Relaxed crystal structures

Cu32C (Pm-3m), no spin, relaxed in r2SCAN:
{"group": "Pm-3m", "cell": {"a": 7.213}, "sites": [["C", "1b", 0.5, 0.5, 0.5], ["Cu", "6f", 0.2347, 0.5, 0.5], ["Cu", "8g", 0.2467, 0.2467, 0.2467], ["Cu", "12h", 0.2469, 0.5, 0], ["Cu", "6e", 0.2493, 0, 0]]}

NeCu64 (Fm-3m), no spin, relaxed in r2SCAN:
{"group": "Fm-3m", "cell": {"a": 14.453}, "sites": [["Ne", "4a", 0, 0, 0], ["Cu", "24e", 0.1514, 0, 0], ["Cu", "32f", 0.1246, 0.1246, 0.1246], ["Cu", "96j", 0, 0.1285, 0.2525], ["Cu", "24e", 0.3749, 0, 0], ["Cu", "48g", 0.1264, 0.25, 0.25], ["Cu", "32f", 0.375, 0.375, 0.375]]}

Cu64B (Fm-3m), no spin, relaxed in r2SCAN:
{"group": "Fm-3m", "cell": {"a": 14.375}, "sites": [["B", "4a", 0, 0, 0], ["Cu", "24e", 0.1351, 0, 0], ["Cu", "32f", 0.1258, 0.1258, 0.1258], ["Cu", "96j", 0, 0.1261, 0.2515], ["Cu", "24e", 0.3748, 0, 0], ["Cu", "48g", 0.1253, 0.25, 0.25], ["Cu", "32f", 0.3749, 0.3749, 0.3749]]}
